Relaxed structures: MoNb on amorphous HfSiO4

The learned potential PET-MAD made the oxide and the electrode by melting and quenching. DFT then relaxed the atoms toward forces of 0.1 eV/Å.

A periodic stack of oxide and electrode (Hf19Mo36Nb36O76Si19), relaxed in r2SCAN:
186
Lattice="10.5 0 0 0 10.5 0 0 0 26.6715" pbc="T T T"
Si 3.546 3.851 0.082
O 5.152 3.585 0.187
Si 6.178 6.636 0.195
O 7.116 5.296 0.264
O 3.067 8.173 0.262
Si 2.629 9.729 0.324
Si 6.769 3.718 0.396
O 7.003 7.921 0.639
O 10.48 6.299 0.691
O 6.354 0.193 0.832
Si 3.37 6.707 0.949
Si 10.167 10.338 0.872
O 1.244 9.867 1.222
O 3.6 0.136 1.306
O 4.949 6.579 1.282
O 9.28 9.153 1.437
O 2.984 3.211 1.484
O 7.451 3.123 1.715
O 10.41 3.719 1.67
O 10.219 1.144 1.833
Si 5.113 0.322 1.907
Hf 7.452 9.144 2.112
O 2.473 6.517 2.267
Hf 0.332 5.402 2.506
Hf 9.094 2.766 2.768
O 5.359 9.467 2.821
O 5.251 1.581 2.865
Hf 1.399 0.723 3.017
Si 3.056 3.413 3.093
O 8.086 0.41 3.21
O 1.827 4.369 3.545
O 7.213 7.897 3.686
O 2.878 1.922 3.777
O 4.295 4.183 3.77
O 9.368 4.596 3.823
O 0.171 1.854 4.198
O 1.265 9.823 4.202
Hf 3.003 6.102 4.295
O 0.872 6.617 4.319
O 5.035 6.572 4.407
O 8.017 2.524 4.723
Hf 5.117 8.58 4.677
Si 7.915 0.855 4.755
Hf 4.808 1.473 4.842
O 3.158 8.036 4.868
O 6.464 0.363 5.231
Si 7.594 7.293 5.153
O 9.137 7.647 5.326
O 4 10.264 5.392
O 7.351 5.71 5.541
O 9.166 0.388 5.712
Hf 5.298 4.808 5.695
Si 0.049 6.939 5.656
Si 0.002 1.351 5.764
Hf 8.83 4.114 5.929
Hf 2.221 9.451 6.034
O 3.369 5.401 6.149
O 6.593 8.196 6.092
O 5.052 2.85 6.156
O 1.343 0.755 6.435
O 10.25 5.546 6.45
O 10.146 2.698 6.6
O 0.757 8.059 6.6
Nb 6.662 5.378 7.94
Nb 3.898 5.825 8.182
Nb 6.802 8.513 8.264
Mo 9.555 8.521 8.325
Mo 5.439 2.892 8.552
Nb 0.119 5.4 8.613
Nb 2.275 0.663 8.75
Mo 1.838 8.196 8.669
Nb 10.495 2.649 8.758
Nb 7.635 0.566 8.959
Mo 4.965 0.291 9.271
Nb 8.019 3.417 9.267
Nb 2.594 3.517 9.429
Mo 10.27 0.007 9.659
Mo 4.979 7.634 9.888
Nb 7.993 6.232 10.016
Mo 2.465 6.244 10.246
Mo 5.152 4.645 10.544
Mo 10.393 7.692 10.485
Nb 2.519 9.241 10.832
Mo 0.014 4.609 11.011
Nb 7.87 8.943 10.961
Nb 6.632 1.879 11.244
Nb 4.037 1.639 11.367
Mo 9.302 1.65 11.528
Nb 1.38 1.835 11.466
Nb 5.392 9.512 11.912
Mo 2.795 4.333 12.04
Nb 7.999 4.234 12.072
Mo 6.512 6.541 12.195
Nb 0.075 9.495 12.354
Nb 1.273 6.784 12.73
Nb 4.052 6.99 12.709
Mo 9.134 6.728 13.05
Mo 5.396 3.942 13.157
Mo 2.959 10.248 13.165
Mo 8.103 10.416 13.158
Nb 0.184 3.791 13.48
Nb 5.579 1.007 14.044
Nb 2.938 2.492 13.995
Mo 8.031 2.222 14.087
Mo 7.048 8.162 14.124
Nb 0.4 0.784 14.197
Mo 2.924 5.277 14.451
Nb 7.928 4.648 14.833
Nb 2.031 8.516 15.033
Mo 9.992 8.532 14.959
Nb 4.698 8.975 15.009
Mo 5.646 6.134 15.061
Nb 0.37 5.773 15.497
Mo 4.939 3.406 15.823
Mo 10.169 2.521 15.893
Nb 8.019 10.193 15.879
Mo 2.846 0.808 15.99
Nb 8.471 6.896 16.357
Nb 2.166 3.766 16.712
Nb 3.5 6.585 16.675
Mo 7.352 2.35 16.837
Mo 5.413 0.496 16.873
Mo 0.586 10.172 16.872
Mo 6.205 8.067 17.226
Mo 6.318 5.034 17.306
Mo 0.926 7.381 17.349
Nb 9.191 4.183 17.588
Nb 3.541 9.252 17.69
Mo 9.249 8.678 18.015
Nb 9.434 1.235 18.243
Mo 1.486 1.931 18.221
Nb 4.532 2.481 18.184
Mo 7.052 10.16 18.447
Mo 3.892 4.891 18.724
Mo 5.323 6.808 19.024
O 9.207 4.774 19.727
O 9.137 7.551 20.166
O 9.591 1.206 20.438
O 1.774 2.428 20.367
Hf 10.291 3.159 20.444
O 6.862 5.994 20.509
Si 8.475 6.018 20.454
O 3.484 4.478 20.803
O 7.181 0.684 21.413
O 5.663 2.848 21.407
Si 2.457 3.428 21.45
Hf 5.485 4.825 21.557
Si 8.692 1.181 21.786
Si 9.722 7.561 21.758
O 0.795 7.719 21.906
O 1.044 4.11 22.027
O 9.151 6.024 21.974
O 8.85 2.825 22.11
Si 5.965 1.485 22.207
O 4.639 0.671 22.566
O 8.851 8.527 22.714
O 3.018 2.872 22.873
O 4.506 5.9 22.928
O 9.383 0.492 23.043
O 6.866 4.704 23.112
O 6.41 7.719 23.226
O 1.962 9.993 23.215
Hf 1.954 7.888 23.534
O 6.823 1.85 23.61
Hf 8.1 3.572 23.893
Si 5.072 7.075 23.893
Si 7.765 8.26 23.928
Hf 3.203 1.019 23.959
O 3.855 8.125 23.995
Hf 1.361 3.858 24.105
O 1.028 1.853 24.191
Hf 0.283 0.007 24.324
O 1.46 5.976 24.338
O 9.889 4.408 24.669
O 7.387 9.642 24.703
O 0.516 8.359 24.845
O 8.469 7.158 24.894
O 4.763 0.868 25.232
Hf 6.623 0.791 25.447
O 2.843 3.222 25.448
O 5.498 6.643 25.401
Hf 10.232 6.45 25.455
O 2.286 10.471 25.637
O 7.404 2.836 25.806
O 9.802 0.252 26.054
O 3.093 5.422 26.661

A periodic stack of oxide and electrode (Hf19Mo36Nb36O76Si19), relaxed in r2SCAN:
186
Lattice="10.5 0 0 0 10.5 0 0 0 26.4881" pbc="T T T"
Si 1.66 7.094 0.004
O 8.93 8.085 0.023
O 6.015 1.059 0.307
O 4.748 6.816 0.349
O 9.991 0.319 0.445
Hf 6.081 3.147 0.481
O 5.799 9.073 0.638
O 3.615 10.442 0.714
O 1.417 8.472 0.803
O 4.248 4.155 0.972
O 8.884 5.956 1.25
O 2.261 6.148 1.196
Si 5.145 10.455 1.181
Hf 1.694 0.058 1.274
O 0.246 3.981 1.341
Si 5.371 7.751 1.487
Hf 2.154 3.779 1.615
O 2.04 1.855 1.86
O 8.172 9.829 1.923
Si 9.268 0.508 1.955
Hf 8.99 3.968 2.12
O 6.672 7.207 2.231
O 8.746 1.973 2.276
O 6.675 4.001 2.261
Hf 8.474 7.906 2.278
O 4.184 8.105 2.518
O 0.064 0.064 2.835
O 5.344 0.156 2.75
Hf 2.137 7.534 2.81
O 0.085 7.443 3.173
O 2.298 9.53 3.15
O 2.135 4.154 3.568
O 4.711 5.567 3.565
Si 5.81 4.342 3.655
O 9.333 4.652 3.914
O 5.047 2.981 4.071
O 8.51 8.325 4.237
Hf 4.406 9.695 4.18
Hf 1.202 0.334 4.618
O 0.667 2.207 4.593
O 2.738 6.915 4.56
O 3.144 0.721 4.695
Si 9.983 7.852 4.675
O 6.796 4.865 4.786
Si 4.294 6.515 4.848
Si 1.582 3.498 4.949
O 5.091 7.937 5.033
O 0.453 8.967 5.322
O 5.489 0.256 5.534
Si 9.664 5.011 5.457
Hf 4.439 2.043 5.701
O 9.857 6.619 5.69
O 0.647 4.494 5.818
O 2.725 3.047 6.019
O 4.589 5.803 6.302
O 8.587 4.538 6.57
Hf 6.509 4.841 6.772
O 5.678 3.01 6.978
Mo 5.573 7.695 7.355
Nb 8.045 9.289 7.387
Nb 0.621 9.521 7.411
Mo 5.553 10.155 7.51
Mo 1.364 1.372 7.569
Nb 9.151 1.148 8.155
Mo 3.145 10.04 8.41
Mo 8.614 3.827 8.592
Nb 3.638 6.282 8.592
Nb 0.502 6.395 8.695
Nb 6.389 2.582 8.93
Nb 7.77 7.034 8.858
Mo 3.121 2.915 9.297
Mo 5.833 5.484 9.718
Mo 4.896 8.345 9.734
Mo 9.593 9.038 9.833
Mo 1.015 0.614 9.907
Mo 1.83 8.11 9.915
Nb 7.107 10.135 9.858
Nb 0.232 3.571 9.951
Mo 4.566 0.912 10.119
Mo 2.191 5.18 10.63
Mo 8.973 1.548 10.678
Nb 7.991 4.467 11.01
Mo 10.084 6.648 11.008
Mo 4.674 3.712 11.145
Mo 7.338 7.468 11.39
Nb 3.032 9.739 11.586
Nb 2.191 2.263 11.72
Mo 4.051 6.7 11.732
Mo 6.393 1.865 11.827
Mo 5.774 9.474 12.09
Nb 0.296 9.69 12.088
Nb 8.288 10.202 12.639
Mo 0.312 4.546 12.652
Mo 10.34 2.031 12.758
Nb 6.163 5.285 12.83
Nb 1.812 7.252 13.016
Nb 4.167 1.334 13.275
Nb 3.123 4.548 13.317
Nb 7.984 2.939 13.54
Mo 9.025 6.151 13.504
Nb 4.274 8.873 13.986
Mo 1.889 10.399 14.07
Nb 7.144 7.811 14.223
Nb 6.396 0.301 14.66
Mo 5.353 3.15 14.664
Nb 10.286 8.384 14.674
Mo 9.458 0.709 14.821
Nb 1.473 2.557 14.962
Mo 4.473 6.189 15.062
Mo 1.259 5.792 15.212
Mo 9.611 3.898 15.335
Nb 7.06 5.007 15.519
Nb 2.605 8.328 15.929
Mo 7.311 2.136 16.286
Mo 3.192 3.854 16.273
Nb 4.067 0.811 16.392
Mo 5.647 8.425 16.352
Nb 8.469 9.579 16.479
Nb 8.963 6.585 16.567
Nb 1.084 10.446 16.675
Nb 9.868 1.798 17.322
Mo 0.643 4.601 17.288
Mo 0.466 7.674 17.258
Mo 3.472 6.216 17.369
Nb 5.315 3.762 17.621
Nb 6.25 0.228 17.827
Mo 1.749 2.324 17.932
Nb 8.288 4.02 17.902
Nb 5.97 6.373 17.859
Nb 4.095 8.844 18.289
Si 4.037 1.502 18.928
O 4.675 3.051 19.501
O 2.564 1.476 19.799
O 5.058 0.784 20.268
O 3.563 8.854 20.501
O 7.464 2.624 20.948
O 1.879 6.584 20.859
O 4.497 6.446 21.124
O 1.717 3.884 21.241
Si 3.21 7.444 21.202
Hf 5.526 2.658 21.253
Hf 1.663 1.907 21.549
O 10.248 1.687 21.79
Si 1.381 5.334 21.808
Hf 4.363 10.288 21.912
O 6.901 5.497 21.969
O 5.896 9.02 22.193
O 8.328 10.16 22.227
Hf 8.404 1.635 22.338
O 3.782 1.972 22.305
O 10.351 5.533 22.256
Si 5.373 5.769 22.308
O 2.195 10.415 22.36
O 4.837 4.221 22.533
O 6.14 1.211 22.802
O 2.955 7.868 22.835
Si 7.386 9.004 22.835
O 8.192 7.619 22.888
Hf 8.566 5.688 23.054
O 2.379 5.419 23.171
O 1.747 2.428 23.636
O 8.45 3.464 23.647
O 4.929 6.586 23.643
Hf 3.554 3.37 23.957
Si 3.299 6.567 23.984
Hf 2.093 9.583 24.096
O 4.166 10.186 24.106
O 0.113 9.293 24.367
O 7.198 9.46 24.468
Hf 5.819 0.601 24.66
O 8.227 1.221 24.73
O 4.997 2.484 25.002
O 8.543 5.827 25.013
Si 8.751 2.757 25.089
O 3.567 5.274 25.143
Si 1.325 2.17 25.188
O 2.56 7.557 25.154
O 10.316 2.625 25.372
Hf 9.094 9.789 25.404
O 1.678 0.602 25.518
O 2.359 3.169 25.889
O 6.058 4.773 25.856
O 0.359 6.391 25.89
Si 9.273 6.487 26.25
Si 4.647 5.319 26.361
O 8.055 3.251 26.459

A periodic stack of oxide and electrode (Hf19Mo36Nb36O76Si19), relaxed in r2SCAN:
186
Lattice="10.5 0 0 0 10.5 0 0 0 27.2245" pbc="T T T"
O 3.686 9.888 0.113
O 9.046 3.31 0.193
Si 8.678 8.83 0.232
O 1.682 3.033 0.635
O 8.336 10.403 0.565
Hf 7.31 4.05 0.677
O 5.421 7.504 0.884
O 1.14 0.314 0.997
O 4.097 1.688 1.202
O 2.454 7.782 1.242
Hf 10.387 4.188 1.317
O 6.925 2.059 1.617
O 8.593 7.952 1.565
Si 7.409 0.486 1.741
Hf 4.493 8.916 1.903
O 5.551 4.325 1.982
O 8.533 4.997 1.968
O 6.009 10.173 1.961
Hf 1.973 1.68 2.148
O 0.451 6.082 2.306
Si 1.742 7.057 2.54
O 0.355 2.84 2.849
Hf 5.19 2.385 2.914
O 3.047 10.134 2.856
Hf 8.944 6.699 3.022
O 8.296 0.33 3.123
O 1.011 8.397 3.232
O 2.949 6.343 3.423
Hf 5.175 5.656 3.473
O 3.238 2.676 3.572
O 6.941 6.428 3.641
O 4.869 7.97 3.688
Si 1.818 9.71 3.84
O 1.054 0.652 3.865
O 8.418 8.37 4.203
O 5.54 1.256 4.407
O 5.861 3.815 4.43
O 8.357 2.712 4.473
Si 8.33 9.948 4.472
Hf 10.164 1.985 4.742
O 9.452 5.8 4.756
Hf 6.506 7.863 5.21
Si 7.111 3.231 5.339
O 2.308 9.191 5.261
O 9.502 0.07 5.386
Hf 3.415 7.468 5.419
O 7.003 9.885 5.412
O 5.074 6.195 5.533
Hf 2.805 2.672 5.664
O 0.829 3.315 5.785
O 1.575 6.81 5.918
O 3.497 0.838 5.988
Si 8.635 5.767 6.115
O 7.652 4.471 6.248
Hf 5.406 0.434 6.33
O 4.916 8.817 6.299
O 3.211 4.482 6.413
O 6.754 2.143 6.531
O 7.731 7.035 6.499
Hf 1.318 5.184 7.046
O 9.749 5.516 7.291
Mo 1.508 8.54 7.262
Nb 10.094 10.346 7.449
Nb 4.612 5.573 7.748
Mo 2.472 0.555 7.774
Mo 0.616 2.14 7.79
Mo 3.88 8.383 8.151
Mo 6.128 3.356 8.281
Nb 7.991 1.301 8.422
Mo 3.264 3.423 8.517
Nb 9.04 4.009 8.709
Nb 10.056 6.885 9.087
Mo 4.953 1.405 9.263
Mo 2.396 6.338 9.362
Mo 7.037 5.503 9.505
Nb 1.272 9.208 9.742
Mo 1.063 4.211 10.044
Mo 5.288 7.111 10.069
Mo 6.724 10.011 10.147
Mo 9.181 9.591 10.339
Nb 2.286 1.618 10.365
Nb 3.933 9.768 10.448
Nb 9.868 1.718 10.539
Nb 7.037 2.748 10.744
Nb 4.269 4.371 10.675
Mo 9.284 4.725 11.171
Mo 8.208 7.485 11.343
Mo 0.438 7.186 11.459
Mo 3.083 7.415 11.572
Mo 6.722 5.573 12.164
Mo 5.775 8.544 12.22
Nb 1.03 10.237 12.261
Nb 5.311 1.023 12.445
Nb 2.105 4.89 12.533
Nb 8.011 0.034 12.671
Mo 0.363 2.595 12.895
Mo 2.85 2.098 12.973
Mo 5.422 3.635 13.01
Nb 8.238 3.082 13.124
Mo 3.52 9.596 13.348
Nb 9.684 5.661 13.528
Nb 9.734 8.739 13.619
Mo 7.441 7.521 14.037
Mo 1.652 7.835 13.966
Nb 4.521 6.613 14.077
Mo 5.707 9.526 14.72
Mo 1.462 0.086 14.896
Mo 9.552 0.932 14.852
Mo 3.839 4.087 14.899
Nb 6.843 1.73 14.964
Nb 6.84 4.903 15.245
Nb 3.98 1.248 15.365
Nb 1.347 2.803 15.419
Mo 9.282 3.77 15.536
Nb 1.639 5.725 15.517
Nb 9.376 6.64 16.013
Mo 8.195 9.489 15.993
Nb 3.265 8.448 16.177
Nb 6.471 7.612 16.713
Mo 4.47 5.808 16.783
Nb 0.241 8.903 16.817
Nb 5.603 0.077 17.109
Mo 10.335 1.278 17.165
Mo 8.045 2.232 17.242
Nb 5.415 3.059 17.279
Nb 2.272 0.504 17.359
Mo 2.743 3.562 17.415
Nb 0.188 4.488 17.818
Mo 1.938 6.594 17.79
Nb 7.498 5.107 17.935
Nb 8.049 10.28 18.456
Nb 8.645 7.423 18.572
Nb 4.178 4.686 19.091
O 0.167 4.468 20.148
O 7.95 4.458 20.325
Si 9.279 5.523 20.302
O 7.698 7.323 20.432
O 7.168 9.975 20.475
O 2.679 3.627 20.756
O 5.477 3.856 21.135
O 4.953 0.919 21.187
O 7.394 2.009 21.184
Si 1.364 4.46 21.255
Si 6.543 0.657 21.385
Si 7.087 3.589 21.369
O 1.885 5.947 21.673
Hf 4.093 2.597 21.8
O 9.486 5.784 21.926
Hf 7.282 8.393 21.931
O 0.792 3.702 22.6
O 1.891 8.485 22.558
O 5.699 7.566 22.798
O 7.471 3.902 22.905
O 6.833 10.451 22.879
O 2.212 1.525 23.01
Si 1.904 6.923 22.975
O 8.775 7.964 23.146
Si 9.466 6.515 23.365
O 5.252 2.212 23.523
O 3.262 3.741 23.491
Si 1.79 2.995 23.644
Hf 2.379 10.066 23.605
O 0.54 6.602 23.845
O 3.324 6.686 23.795
Si 4.934 6.849 24.009
O 4.253 9.863 23.985
O 5.633 5.302 24.103
Si 7.216 4.656 24.305
O 8.47 5.678 24.416
Hf 5.671 0.522 24.49
Hf 4.622 3.566 25.042
O 1.331 3.071 25.174
O 1.682 9.808 25.311
O 6.721 3.584 25.475
O 5.272 7.424 25.475
O 4.03 1.716 25.745
O 3.341 4.409 26.245
O 5.93 0.454 26.478
Si 1.804 3.952 26.503
O 7.486 8.285 26.472
Si 6.281 7.221 26.767
O 0.756 5.082 26.917
O 6.853 5.72 26.881
O 10.169 8.694 26.878
Si 4.441 0.809 27.082
Hf 1.524 9.259 27.209
